Relaxed structures from a DFT study of interstitial Ni at the Si core of the basal 90° Shockley partial in SiC (P63mc)

They can include metastable forms and reference structures, such as a clean host or a free molecule. Learned potentials proposed many of the starting structures, and made any amorphous part.

The defect in the dipole's cell (C448NiSi448, charge +2), relaxed in r2SCAN:
897
Lattice="19.5527 -20.1928 -1.5565 17.7566 20.1928 1.5522 0 0 12.3107" pbc="T T T"
Si 8.978 -2.385 -0.183
C 8.894 -5.501 -0.062
C 17.564 -17.97 0.001
Si 19.364 -17.345 0.001
C 19.447 -15.452 -0.003
Si 15.936 -14.798 -0.006
Si 21.24 -14.825 -0.006
C 15.967 -12.91 -0.008
C 21.281 -12.922 -0.009
Si 14.205 -12.278 -0.007
Si 19.51 -12.291 -0.008
Si 24.853 -12.313 -0.017
C 14.204 -10.406 -0.009
C 19.522 -10.397 -0.009
C 24.868 -10.398 -0.013
Si 12.431 -9.789 -0.012
Si 17.743 -9.769 -0.008
Si 23.086 -9.759 -0.011
Si 28.437 -9.768 -0.014
C 12.415 -7.917 -0.018
C 17.725 -7.875 -0.009
C 23.082 -7.844 -0.01
C 28.448 -7.832 -0.006
Si 8.887 -7.348 -0.034
Si 14.174 -7.283 -0.011
Si 19.493 -7.244 -0.009
Si 24.864 -7.206 -0.011
Si 30.245 -7.219 -0.014
C 14.135 -5.407 -0.008
C 19.443 -5.351 -0.009
C 24.84 -5.287 -0.009
C 30.273 -5.296 -0.016
Si 10.648 -4.885 -0.018
Si 5.414 -4.808 -0.018
Si 15.878 -4.75 -0.007
Si 21.206 -4.709 -0.014
Si 32.097 -4.702 -0.006
Si 26.629 -4.628 0.028
C 10.657 -3.055 -0.008
C 5.495 -2.923 -0.015
C 15.778 -2.858 -0.002
C 21.091 -2.809 -0.021
C 32.18 -2.795 -0.009
Si 13.99 -2.255 0.002
Si 3.796 -2.236 0.016
Si 19.264 -2.198 -0.012
Si 24.656 -2.113 -0.009
Si 30.404 -2.118 -0.023
C 13.785 -0.368 0.027
C 19.059 -0.312 -0.009
C 36.001 -0.305 0.017
Si 0.497 0.322 0.026
C 26.575 -2.684 0.083
C 4.056 -0.344 0.078
Si 5.934 0.245 0.127
Si 11.99 0.228 0.071
Si 27.172 0.565 0.286
Si 9.406 0.204 1.203
C 8.076 -3.025 1.364
Si 25.059 0.565 1.374
C 8.966 2.095 1.415
C 20.225 -17.982 1.541
C 22.115 -15.467 1.534
C 16.792 -15.443 1.535
Si 23.918 -14.852 1.525
Si 18.577 -14.813 1.534
C 13.32 -12.895 1.532
C 18.618 -12.917 1.531
C 23.952 -12.939 1.524
Si 16.852 -12.289 1.532
Si 22.178 -12.297 1.528
C 11.55 -10.411 1.528
C 16.859 -10.404 1.53
C 22.193 -10.394 1.529
C 27.542 -10.411 1.524
Si 9.775 -9.801 1.524
Si 15.085 -9.779 1.529
Si 20.41 -9.765 1.53
Si 25.764 -9.759 1.526
C 9.768 -7.94 1.512
C 15.066 -7.896 1.527
C 20.396 -7.863 1.53
C 25.769 -7.83 1.529
Si 11.533 -7.323 1.527
Si 16.827 -7.259 1.53
Si 22.171 -7.231 1.529
Si 27.557 -7.197 1.538
C 6.261 -5.452 1.518
C 11.513 -5.463 1.53
C 16.778 -5.373 1.531
C 22.127 -5.33 1.529
Si 8.034 -4.873 1.459
Si 13.245 -4.787 1.53
Si 18.529 -4.728 1.529
Si 23.9 -4.695 1.522
Si 29.403 -4.677 1.538
C 2.894 -2.869 1.546
C 13.171 -2.897 1.541
C 18.416 -2.833 1.529
C 23.775 -2.791 1.503
C 29.481 -2.77 1.539
Si 6.377 -2.356 1.529
Si 11.399 -2.311 1.526
Si 16.609 -2.218 1.539
Si 21.926 -2.176 1.521
Si 33.132 -2.186 1.535
C 21.694 -0.29 1.52
C 33.319 -0.288 1.541
Si 19.877 0.336 1.533
Si 35.147 0.333 1.549
Si 29.949 0.399 1.52
C 14.38 2.177 1.549
C 19.716 2.225 1.536
C 24.893 2.409 1.54
Si 5.181 2.796 1.548
Si 10.75 2.755 1.516
Si 16.147 2.822 1.543
Si 21.447 2.882 1.523
Si 31.857 2.893 1.548
Si 26.633 3.045 1.549
C 5.246 4.697 1.539
C 10.686 4.657 1.532
C 16.065 4.712 1.541
C 21.389 4.76 1.538
C 31.914 4.773 1.548
Si 7.055 5.305 1.511
Si 12.467 5.312 1.54
Si 17.831 5.359 1.54
Si 23.131 5.433 1.534
Si 28.423 5.464 1.548
C 7.077 7.229 1.529
C 12.444 7.222 1.542
C 17.798 7.252 1.542
C 23.114 7.301 1.54
C 28.425 7.322 1.546
Si 10.654 7.847 1.539
Si 16.012 7.868 1.543
Si 21.335 7.901 1.541
Si 26.65 7.927 1.546
C 10.66 9.766 1.543
C 16.01 9.762 1.546
C 21.329 9.773 1.542
C 26.645 9.782 1.538
Si 14.234 10.395 1.546
Si 19.558 10.401 1.545
Si 24.868 10.393 1.539
C 19.576 12.29 1.548
C 24.869 12.256 1.536
Si 21.351 12.904 1.544
C 21.395 14.784 1.547
C 27.567 -5.261 1.552
Si 27.701 -2.111 1.564
C 11.157 -0.422 1.593
C 1.345 -0.317 1.561
C 16.392 -0.332 1.555
C 28.191 -0.226 1.6
Si 3.154 0.303 1.574
Si 14.567 0.284 1.582
C 3.35 2.195 1.557
C 30.076 2.282 1.556
C 26.651 4.875 1.56
C 14.26 12.302 1.55
Si 16.049 12.925 1.551
C 16.106 14.82 1.555
Si 17.902 15.449 1.554
C 18.012 17.346 1.562
Si 16.267 17.991 1.562
C 6.748 -0.52 1.762
C 8.279 -0.526 2.475
Si 8.812 -2.355 2.908
Si 8.886 -7.335 3.046
C 8.883 -5.477 3.021
Si 24.591 -2.185 3.031
C 24.372 -0.24 2.979
Si 22.482 0.385 3.048
Si 7.941 2.718 2.974
C 7.952 4.641 3.028
C 17.562 -17.972 3.075
Si 19.362 -17.344 3.077
C 19.445 -15.452 3.073
Si 15.932 -14.803 3.074
Si 21.238 -14.824 3.07
C 15.965 -12.915 3.071
C 21.28 -12.921 3.068
Si 14.204 -12.281 3.072
Si 19.509 -12.292 3.069
Si 24.855 -12.315 3.06
C 14.206 -10.41 3.068
C 19.521 -10.398 3.069
C 24.87 -10.399 3.065
Si 12.434 -9.794 3.066
Si 17.742 -9.771 3.069
Si 23.088 -9.759 3.067
Si 28.437 -9.771 3.066
C 12.421 -7.927 3.06
C 17.723 -7.877 3.068
C 23.085 -7.841 3.068
C 28.451 -7.839 3.074
Si 14.176 -7.285 3.064
Si 19.492 -7.245 3.069
Si 24.869 -7.204 3.068
Si 30.252 -7.236 3.071
C 14.138 -5.408 3.064
C 19.44 -5.352 3.069
C 24.85 -5.275 3.07
C 30.29 -5.328 3.076
Si 5.414 -4.814 3.067
Si 10.622 -4.83 3.05
Si 15.877 -4.748 3.07
Si 21.202 -4.713 3.067
Si 32.111 -4.719 3.077
Si 26.651 -4.628 3.091
C 5.501 -2.938 3.076
C 10.579 -2.936 3.057
C 15.774 -2.854 3.076
C 21.083 -2.813 3.064
C 32.208 -2.813 3.082
C 26.688 -2.666 3.103
Si 3.791 -2.246 3.085
Si 13.98 -2.248 3.085
Si 19.257 -2.199 3.07
Si 30.446 -2.166 3.081
C 13.7 -0.367 3.139
C 3.974 -0.348 3.116
C 19.044 -0.313 3.068
C 30.686 -0.265 3.1
C 35.997 -0.307 3.088
Si 0.505 0.32 3.102
Si 17.238 0.313 3.083
Si 32.511 0.353 3.097
Si 27.603 0.64 3.105
C 6.067 2.132 3.071
C 11.661 2.119 3.087
C 17.066 2.205 3.08
C 32.677 2.239 3.093
C 22.334 2.263 3.072
C 27.487 2.42 3.106
Si 2.485 2.83 3.099
Si 13.449 2.781 3.089
Si 18.813 2.851 3.075
Si 34.47 2.862 3.09
Si 24.026 2.997 3.059
Si 29.276 2.979 3.089
C 13.376 4.679 3.081
C 18.737 4.734 3.078
C 24.013 4.84 3.085
C 29.287 4.827 3.09
Si 9.757 5.275 3.066
Si 15.153 5.334 3.082
Si 20.49 5.386 3.077
Si 31.063 5.425 3.087
Si 25.772 5.47 3.099
C 9.758 7.204 3.077
C 15.123 7.236 3.082
C 20.462 7.27 3.08
C 25.766 7.325 3.089
Si 7.978 7.857 3.071
Si 13.334 7.854 3.083
Si 18.68 7.883 3.081
Si 23.989 7.92 3.082
Si 29.31 7.922 3.085
C 13.336 9.76 3.085
C 18.674 9.767 3.083
C 23.984 9.78 3.079
Si 11.559 10.405 3.081
Si 16.901 10.398 3.085
Si 22.211 10.4 3.081
C 11.58 12.327 3.083
C 16.925 12.295 3.088
C 22.22 12.276 3.082
Si 13.378 12.938 3.086
Si 18.705 12.92 3.087
Si 23.994 12.875 3.075
C 13.426 14.841 3.088
C 18.761 14.808 3.091
Si 20.546 15.43 3.088
Si 15.236 15.461 3.092
C 15.338 17.363 3.096
Si 18.919 17.979 3.101
Si 5.768 0.241 3.15
Si 11.819 0.219 3.188
Ni 26.179 -0.733 3.758
Si 8.341 0.214 4.296
C 8.062 -3.005 4.498
C 8.795 2.081 4.505
C 20.225 -17.98 4.613
Si 22.036 -17.36 4.616
C 22.115 -15.464 4.607
C 16.793 -15.444 4.612
Si 23.917 -14.851 4.6
Si 18.578 -14.814 4.611
C 13.319 -12.897 4.611
C 18.618 -12.917 4.609
C 23.952 -12.938 4.599
Si 16.852 -12.288 4.609
Si 22.178 -12.297 4.605
C 11.551 -10.411 4.604
C 16.859 -10.404 4.607
C 22.194 -10.393 4.606
C 27.542 -10.413 4.602
Si 9.775 -9.802 4.599
Si 15.085 -9.777 4.606
Si 20.411 -9.764 4.607
Si 25.765 -9.76 4.604
C 9.769 -7.942 4.585
C 15.065 -7.894 4.605
C 20.398 -7.861 4.607
C 25.771 -7.83 4.608
Si 11.532 -7.32 4.59
Si 16.826 -7.259 4.607
Si 22.174 -7.228 4.607
Si 27.558 -7.197 4.616
C 6.262 -5.458 4.599
C 11.512 -5.458 4.583
C 16.776 -5.372 4.608
C 22.131 -5.326 4.607
C 27.568 -5.253 4.628
Si 8.025 -4.864 4.558
Si 13.252 -4.798 4.604
Si 18.528 -4.728 4.608
Si 23.906 -4.685 4.61
Si 29.411 -4.693 4.62
C 2.897 -2.864 4.625
C 13.186 -2.919 4.613
C 18.414 -2.833 4.61
C 23.795 -2.777 4.6
C 29.5 -2.782 4.633
Si 11.418 -2.364 4.627
Si 6.381 -2.296 4.612
Si 16.609 -2.218 4.615
Si 21.929 -2.175 4.603
Si 33.149 -2.192 4.623
C 1.36 -0.318 4.648
C 16.405 -0.331 4.622
C 21.679 -0.286 4.583
C 33.349 -0.296 4.624
Si 14.591 0.286 4.64
Si 19.866 0.336 4.601
Si 35.158 0.33 4.627
Si 29.889 0.408 4.644
Si 24.808 0.621 4.606
C 3.365 2.189 4.64
C 14.395 2.179 4.623
C 19.711 2.226 4.614
C 30.049 2.28 4.637
C 24.896 2.41 4.621
Si 10.681 2.682 4.6
Si 5.201 2.782 4.632
Si 16.154 2.826 4.62
Si 21.44 2.887 4.616
Si 31.846 2.887 4.632
C 10.653 4.617 4.612
C 5.253 4.687 4.619
C 16.07 4.713 4.619
C 21.386 4.763 4.618
C 26.652 4.845 4.642
C 31.907 4.767 4.628
Si 7.062 5.292 4.59
Si 12.45 5.292 4.617
Si 17.834 5.361 4.618
Si 23.125 5.443 4.624
Si 28.422 5.452 4.636
C 7.08 7.22 4.606
C 12.436 7.211 4.619
C 17.799 7.253 4.62
C 23.111 7.306 4.622
C 28.423 7.314 4.624
Si 10.653 7.847 4.616
Si 16.013 7.869 4.621
Si 21.333 7.903 4.62
Si 26.651 7.926 4.626
C 10.661 9.766 4.62
C 16.01 9.763 4.623
C 21.328 9.775 4.62
C 26.645 9.78 4.616
Si 14.234 10.396 4.623
Si 19.557 10.402 4.622
Si 24.87 10.394 4.617
C 14.259 12.304 4.626
C 19.575 12.289 4.625
C 24.871 12.26 4.613
Si 16.048 12.926 4.627
Si 21.35 12.903 4.622
C 16.105 14.821 4.63
C 21.394 14.782 4.625
Si 17.902 15.45 4.631
C 18.011 17.348 4.638
Si 16.264 17.99 4.638
Si 27.728 -2.168 4.712
C 6.596 -0.401 4.692
Si 3.182 0.298 4.673
Si 26.653 3.001 4.678
C 11.026 -0.535 4.836
C 27.915 -0.227 4.787
C 9.485 -0.554 5.514
Si 8.978 -2.385 5.972
C 17.573 -17.97 6.15
C 19.45 -15.451 6.15
Si 21.241 -14.825 6.148
C 15.967 -12.91 6.149
C 21.282 -12.921 6.145
Si 14.206 -12.276 6.147
Si 19.511 -12.29 6.146
Si 24.853 -12.313 6.138
C 14.205 -10.405 6.144
C 19.522 -10.397 6.146
C 24.869 -10.398 6.143
Si 12.431 -9.789 6.143
Si 17.743 -9.769 6.145
Si 23.088 -9.757 6.145
Si 28.438 -9.772 6.143
C 12.415 -7.917 6.137
C 17.725 -7.875 6.145
C 23.086 -7.839 6.145
Si 8.887 -7.348 6.121
Si 14.174 -7.283 6.144
Si 19.493 -7.244 6.146
Si 24.871 -7.201 6.147
C 8.894 -5.501 6.093
C 14.134 -5.407 6.147
C 19.442 -5.351 6.146
C 24.853 -5.273 6.147
Si 10.649 -4.885 6.137
Si 5.414 -4.808 6.136
Si 15.877 -4.75 6.148
Si 21.204 -4.71 6.145
C 10.657 -3.055 6.147
C 5.495 -2.923 6.139
C 21.086 -2.809 6.142
Si 19.259 -2.198 6.149
Si 24.677 -2.103 6.129
C 24.216 -0.233 6.095
Si 22.442 0.372 6.142
C 11.687 2.12 6.143
Si 7.952 2.722 6.093
C 7.956 4.644 6.128
Si 9.758 5.279 6.146
Si 7.979 7.857 6.149
Si 19.369 -17.343 6.153
Si 15.937 -14.798 6.152
C 28.452 -7.841 6.151
Si 30.253 -7.238 6.153
C 30.292 -5.33 6.159
Si 32.113 -4.72 6.159
Si 26.651 -4.616 6.177
C 15.777 -2.858 6.155
C 32.215 -2.815 6.165
C 26.649 -2.627 6.208
Si 13.989 -2.255 6.158
Si 3.796 -2.236 6.17
Si 30.453 -2.171 6.175
C 13.785 -0.367 6.182
C 4.056 -0.344 6.232
C 19.051 -0.311 6.152
C 30.686 -0.271 6.157
C 36.01 -0.308 6.16
Si 11.99 0.228 6.227
Si 0.502 0.321 6.175
Si 17.231 0.313 6.165
Si 32.522 0.351 6.159
C 6.098 2.141 6.187
C 17.063 2.204 6.161
C 32.68 2.238 6.167
C 22.331 2.263 6.151
C 27.492 2.373 6.221
Si 13.461 2.793 6.153
Si 18.812 2.848 6.158
Si 29.249 2.947 6.193
Si 34.473 2.861 6.166
Si 24.028 2.995 6.181
C 13.38 4.686 6.156
C 18.736 4.732 6.158
C 24.014 4.838 6.165
C 29.286 4.813 6.172
Si 15.156 5.337 6.156
Si 20.49 5.385 6.16
Si 31.057 5.419 6.169
Si 25.775 5.463 6.182
C 9.759 7.207 6.154
C 15.125 7.237 6.159
C 20.461 7.269 6.16
C 25.767 7.321 6.165
Si 13.335 7.853 6.157
Si 18.679 7.883 6.16
Si 23.99 7.918 6.163
Si 29.311 7.923 6.162
C 13.338 9.758 6.161
C 18.673 9.767 6.161
C 23.984 9.779 6.157
Si 11.561 10.4 6.162
Si 16.9 10.398 6.163
Si 22.211 10.399 6.159
C 11.584 12.317 6.167
C 16.923 12.296 6.166
C 22.22 12.275 6.16
Si 13.38 12.933 6.168
Si 18.705 12.92 6.165
Si 23.994 12.872 6.154
C 13.433 14.835 6.172
C 18.76 14.809 6.168
Si 20.546 15.433 6.167
Si 15.241 15.457 6.172
C 15.349 17.357 6.178
Si 18.921 17.979 6.181
Si 5.934 0.244 6.282
Si 27.288 0.539 6.483
Si 9.406 0.204 7.359
C 8.076 -3.025 7.519
Si 25.117 0.541 7.52
Si 8.034 -4.873 7.614
C 8.966 2.095 7.57
C 20.229 -17.98 7.695
C 22.117 -15.465 7.688
C 16.803 -15.436 7.689
Si 23.918 -14.852 7.68
Si 18.584 -14.809 7.688
C 13.324 -12.884 7.687
C 18.622 -12.914 7.686
C 23.953 -12.939 7.679
Si 16.857 -12.283 7.685
Si 22.179 -12.296 7.683
C 11.55 -10.409 7.682
C 16.861 -10.4 7.684
C 22.194 -10.393 7.683
C 27.542 -10.412 7.68
Si 9.775 -9.8 7.679
Si 15.086 -9.777 7.684
Si 20.411 -9.763 7.684
Si 25.764 -9.759 7.682
C 9.768 -7.939 7.667
C 15.066 -7.895 7.682
C 20.398 -7.86 7.684
C 25.77 -7.831 7.685
Si 11.533 -7.322 7.682
Si 16.827 -7.259 7.684
Si 22.175 -7.225 7.684
Si 27.558 -7.196 7.689
C 6.261 -5.452 7.673
C 11.513 -5.463 7.685
C 16.778 -5.372 7.686
C 22.133 -5.323 7.682
C 27.57 -5.264 7.7
Si 13.245 -4.787 7.685
Si 18.529 -4.728 7.686
Si 23.908 -4.671 7.68
Si 29.404 -4.676 7.698
C 2.895 -2.869 7.701
C 13.171 -2.897 7.697
C 18.415 -2.833 7.688
C 23.809 -2.765 7.66
C 29.479 -2.772 7.706
Si 6.377 -2.355 7.684
Si 11.398 -2.311 7.682
Si 16.608 -2.218 7.696
Si 21.947 -2.175 7.678
Si 33.151 -2.189 7.706
C 11.157 -0.422 7.748
C 1.346 -0.317 7.714
C 16.391 -0.332 7.713
C 21.685 -0.292 7.686
C 33.376 -0.293 7.684
Si 3.155 0.303 7.729
Si 14.566 0.284 7.738
Si 19.878 0.334 7.695
Si 35.175 0.331 7.696
Si 29.952 0.384 7.731
C 3.351 2.195 7.711
C 14.379 2.176 7.705
C 19.717 2.224 7.695
C 30.078 2.28 7.722
C 24.918 2.383 7.688
Si 5.181 2.796 7.703
Si 10.75 2.755 7.672
Si 16.146 2.822 7.7
Si 21.449 2.881 7.698
Si 31.856 2.89 7.712
C 5.246 4.698 7.694
C 10.686 4.657 7.688
C 16.065 4.712 7.697
C 21.388 4.76 7.699
C 31.916 4.773 7.706
C 26.659 4.857 7.725
Si 7.055 5.305 7.666
Si 12.467 5.312 7.695
Si 17.831 5.359 7.697
Si 23.132 5.43 7.711
Si 28.423 5.465 7.708
C 7.077 7.228 7.684
C 12.444 7.222 7.697
C 17.797 7.252 7.698
C 23.114 7.299 7.704
C 28.424 7.324 7.699
Si 10.655 7.846 7.695
Si 16.011 7.868 7.699
Si 21.336 7.9 7.7
Si 26.65 7.927 7.703
C 10.662 9.765 7.701
C 16.01 9.762 7.701
C 21.329 9.773 7.698
C 26.645 9.783 7.693
Si 14.233 10.394 7.702
Si 19.558 10.401 7.7
Si 24.869 10.393 7.696
C 14.259 12.301 7.707
C 19.576 12.29 7.703
C 24.869 12.257 7.691
Si 16.048 12.924 7.707
Si 21.351 12.904 7.7
C 16.106 14.819 7.711
C 21.395 14.784 7.701
Si 17.902 15.448 7.71
C 18.014 17.344 7.717
Si 16.27 17.989 7.718
Si 27.696 -2.082 7.774
Si 26.659 3.01 7.755
C 6.747 -0.52 7.917
C 28.176 -0.225 7.919
C 8.279 -0.525 8.63
Si 8.812 -2.355 9.063
C 24.429 -0.229 9.119
Si 7.94 2.718 9.13
C 17.573 -17.967 9.231
Si 19.367 -17.341 9.232
C 19.449 -15.449 9.228
Si 15.95 -14.782 9.228
Si 21.24 -14.823 9.226
C 15.975 -12.9 9.226
C 21.281 -12.92 9.223
Si 14.209 -12.276 9.226
Si 19.511 -12.289 9.225
Si 24.855 -12.315 9.216
C 14.207 -10.406 9.224
C 19.522 -10.396 9.224
C 24.869 -10.399 9.22
Si 12.434 -9.793 9.221
Si 17.743 -9.768 9.224
Si 23.087 -9.758 9.222
Si 28.437 -9.767 9.222
C 12.421 -7.926 9.216
C 17.724 -7.875 9.223
C 23.083 -7.843 9.223
C 28.449 -7.832 9.23
Si 8.886 -7.334 9.201
Si 14.176 -7.284 9.219
Si 19.493 -7.243 9.224
Si 24.865 -7.202 9.222
Si 30.246 -7.219 9.237
C 8.883 -5.476 9.176
C 14.138 -5.408 9.22
C 19.443 -5.351 9.224
C 24.843 -5.283 9.218
C 30.276 -5.298 9.249
Si 5.414 -4.814 9.223
Si 10.622 -4.829 9.205
Si 15.877 -4.748 9.226
Si 21.207 -4.709 9.221
Si 32.105 -4.71 9.239
Si 26.635 -4.625 9.229
C 5.501 -2.937 9.231
C 10.579 -2.936 9.212
C 15.773 -2.855 9.232
C 21.094 -2.813 9.216
C 32.2 -2.812 9.248
C 26.589 -2.686 9.224
Si 3.791 -2.246 9.241
Si 13.98 -2.249 9.24
Si 19.266 -2.2 9.224
Si 24.701 -2.116 9.182
Si 30.437 -2.122 9.246
C 19.046 -0.315 9.226
C 30.835 -0.256 9.212
C 36.01 -0.305 9.245
Si 17.241 0.312 9.24
Si 22.556 0.37 9.191
Si 32.58 0.355 9.232
C 6.066 2.132 9.226
C 11.66 2.118 9.243
C 17.066 2.204 9.236
C 32.709 2.249 9.243
C 22.352 2.253 9.227
Si 13.449 2.781 9.245
Si 18.814 2.849 9.232
Si 24.065 2.937 9.245
Si 34.487 2.869 9.241
C 7.952 4.641 9.184
C 13.375 4.679 9.236
C 18.736 4.733 9.234
C 24.026 4.806 9.247
C 29.297 4.852 9.241
Si 9.757 5.275 9.222
Si 15.153 5.334 9.237
Si 20.489 5.384 9.236
Si 31.07 5.438 9.243
C 9.758 7.204 9.232
C 15.123 7.236 9.238
C 20.46 7.269 9.237
C 25.766 7.322 9.243
Si 7.978 7.857 9.227
Si 13.334 7.854 9.239
Si 18.679 7.883 9.237
Si 23.991 7.92 9.24
Si 29.311 7.924 9.239
C 13.337 9.759 9.242
C 18.674 9.767 9.239
C 23.984 9.78 9.235
Si 11.56 10.404 9.243
Si 16.901 10.398 9.24
Si 22.211 10.4 9.237
C 16.924 12.295 9.244
C 22.22 12.276 9.237
Si 13.379 12.935 9.249
Si 18.705 12.919 9.243
Si 23.994 12.875 9.23
C 18.761 14.808 9.247
Si 20.546 15.43 9.244
C 13.7 -0.367 9.295
C 3.972 -0.348 9.272
Si 5.767 0.241 9.306
Si 11.819 0.219 9.344
Si 0.511 0.321 9.258
C 27.523 2.386 9.297
Si 2.487 2.831 9.253
Si 29.278 3.004 9.255
Si 25.775 5.463 9.256
C 11.581 12.325 9.252
C 13.431 14.836 9.255
Si 15.241 15.457 9.253
C 15.351 17.356 9.259
Si 18.92 17.979 9.257
Si 27.883 0.58 9.602
Si 8.341 0.214 10.451
C 9.769 -7.941 10.74
Si 11.532 -7.32 10.746
C 11.512 -5.457 10.738
Si 8.025 -4.864 10.713
C 8.062 -3.004 10.653
C 23.823 -2.759 10.738
Si 21.956 -2.171 10.748
C 21.703 -0.289 10.724
Si 25.112 0.398 10.723
Si 29.98 0.54 10.654
C 8.795 2.081 10.661
Si 7.062 5.292 10.746
C 20.224 -17.979 10.772
Si 22.035 -17.359 10.773
C 22.115 -15.464 10.764
C 16.8 -15.438 10.768
Si 23.917 -14.85 10.756
Si 18.582 -14.811 10.768
C 13.32 -12.891 10.765
C 18.621 -12.915 10.765
C 23.952 -12.938 10.755
Si 16.856 -12.283 10.766
Si 22.178 -12.297 10.761
C 11.55 -10.41 10.76
C 16.86 -10.4 10.764
C 22.193 -10.394 10.761
C 27.541 -10.411 10.757
Si 9.775 -9.801 10.753
Si 15.086 -9.776 10.763
Si 20.411 -9.763 10.763
Si 25.764 -9.758 10.759
C 15.066 -7.893 10.761
C 20.398 -7.859 10.763
C 25.767 -7.83 10.761
Si 16.827 -7.258 10.762
Si 22.175 -7.225 10.761
Si 27.552 -7.186 10.769
C 6.262 -5.458 10.755
C 16.777 -5.372 10.764
C 22.135 -5.322 10.76
C 27.545 -5.245 10.781
Si 13.252 -4.798 10.759
Si 18.53 -4.728 10.763
Si 23.912 -4.67 10.754
Si 29.352 -4.617 10.771
C 2.898 -2.863 10.782
C 13.185 -2.919 10.768
C 18.417 -2.834 10.763
C 29.35 -2.633 10.772
Si 11.417 -2.364 10.782
Si 6.381 -2.296 10.767
Si 16.611 -2.218 10.77
Si 33.148 -2.183 10.776
Si 27.396 -2.068 10.818
C 6.595 -0.401 10.847
C 1.358 -0.316 10.809
C 16.406 -0.333 10.777
C 33.375 -0.289 10.782
Si 3.181 0.299 10.83
Si 14.592 0.286 10.795
Si 19.889 0.333 10.75
Si 35.17 0.335 10.786
C 3.364 2.189 10.796
C 14.395 2.179 10.778
C 19.716 2.223 10.767
C 24.952 2.294 10.776
C 30.14 2.391 10.784
Si 10.681 2.682 10.755
Si 5.2 2.782 10.787
Si 16.154 2.825 10.775
Si 21.451 2.875 10.763
Si 31.895 2.937 10.782
Si 26.658 2.998 10.809
C 10.653 4.617 10.767
C 5.253 4.688 10.774
C 16.069 4.713 10.774
C 21.388 4.757 10.77
C 26.654 4.849 10.796
C 31.938 4.806 10.78
Si 12.45 5.292 10.772
Si 17.833 5.36 10.773
Si 23.131 5.429 10.772
Si 28.422 5.458 10.786
C 7.079 7.221 10.762
C 12.436 7.211 10.775
C 17.798 7.253 10.775
C 23.112 7.299 10.775
C 28.424 7.32 10.78
Si 10.652 7.847 10.772
Si 16.012 7.869 10.776
Si 21.335 7.9 10.775
Si 26.65 7.928 10.778
C 10.66 9.766 10.778
C 16.011 9.762 10.779
C 21.329 9.773 10.775
C 26.645 9.782 10.77
Si 14.234 10.396 10.78
Si 19.558 10.401 10.778
Si 24.87 10.396 10.772
C 14.261 12.302 10.785
C 19.575 12.289 10.781
C 24.871 12.262 10.768
Si 16.049 12.925 10.784
Si 21.35 12.903 10.778
C 16.108 14.819 10.789
C 21.394 14.782 10.78
Si 17.904 15.449 10.788
C 18.016 17.347 10.796
Si 16.271 17.99 10.797
C 26.878 -0.232 10.925
C 11.026 -0.535 10.992
C 9.485 -0.554 11.67
C 24.238 -0.254 12.239
Si 7.951 2.722 12.248
C 30.67 -0.225 12.253
Si 17.236 0.312 12.318
Si 22.485 0.362 12.271
Si 32.512 0.367 12.293
C 6.097 2.141 12.343
C 11.687 2.12 12.298
C 17.064 2.204 12.315
C 22.337 2.253 12.299
C 32.696 2.251 12.321
Si 13.461 2.793 12.308
Si 18.814 2.846 12.307
Si 34.482 2.866 12.322
Si 24.046 2.954 12.288
Si 29.267 2.958 12.326
C 7.956 4.644 12.283
C 13.38 4.686 12.311
C 18.736 4.731 12.311
C 24.02 4.816 12.305
C 29.288 4.822 12.326
Si 9.757 5.278 12.302
Si 15.156 5.337 12.311
Si 20.49 5.383 12.309
Si 31.063 5.427 12.319
Si 25.77 5.469 12.321
C 9.758 7.206 12.309
C 15.124 7.238 12.314
C 20.461 7.268 12.313
C 25.765 7.326 12.318
Si 7.978 7.858 12.304
Si 13.334 7.854 12.313
Si 18.68 7.882 12.314
Si 23.989 7.921 12.312
Si 29.311 7.924 12.317
C 13.337 9.759 12.316
C 18.674 9.767 12.316
C 23.984 9.781 12.311
Si 11.56 10.405 12.317
Si 16.901 10.397 12.318
Si 22.211 10.4 12.314
C 11.582 12.324 12.323
C 16.925 12.295 12.322
C 22.22 12.276 12.315
Si 13.379 12.937 12.324
Si 18.706 12.92 12.321
Si 23.994 12.872 12.309
C 13.43 14.838 12.33
C 18.762 14.809 12.325
Si 20.547 15.433 12.323
Si 15.239 15.459 12.328
C 15.349 17.358 12.334
Si 18.922 17.98 12.338
C 27.501 2.378 12.359
